Relaxed crystal structures

NiRh (P4/mmm), relaxed in PBEsol:
{"group": "P4/mmm", "cell": {"a": 2.615, "c": 3.512}, "sites": [["Ni", "1a", 0, 0, 0], ["Rh", "1d", 0.5, 0.5, 0.5]]}

NiHg (Pm-3m), relaxed in PBEsol:
{"group": "Pm-3m", "cell": {"a": 3.089}, "sites": [["Ni", "1a", 0, 0, 0], ["Hg", "1b", 0.5, 0.5, 0.5]]}

NiAu (P4/mmm), relaxed in PBEsol:
{"group": "P4/mmm", "cell": {"a": 2.794, "c": 3.501}, "sites": [["Ni", "1a", 0, 0, 0], ["Au", "1d", 0.5, 0.5, 0.5]]}
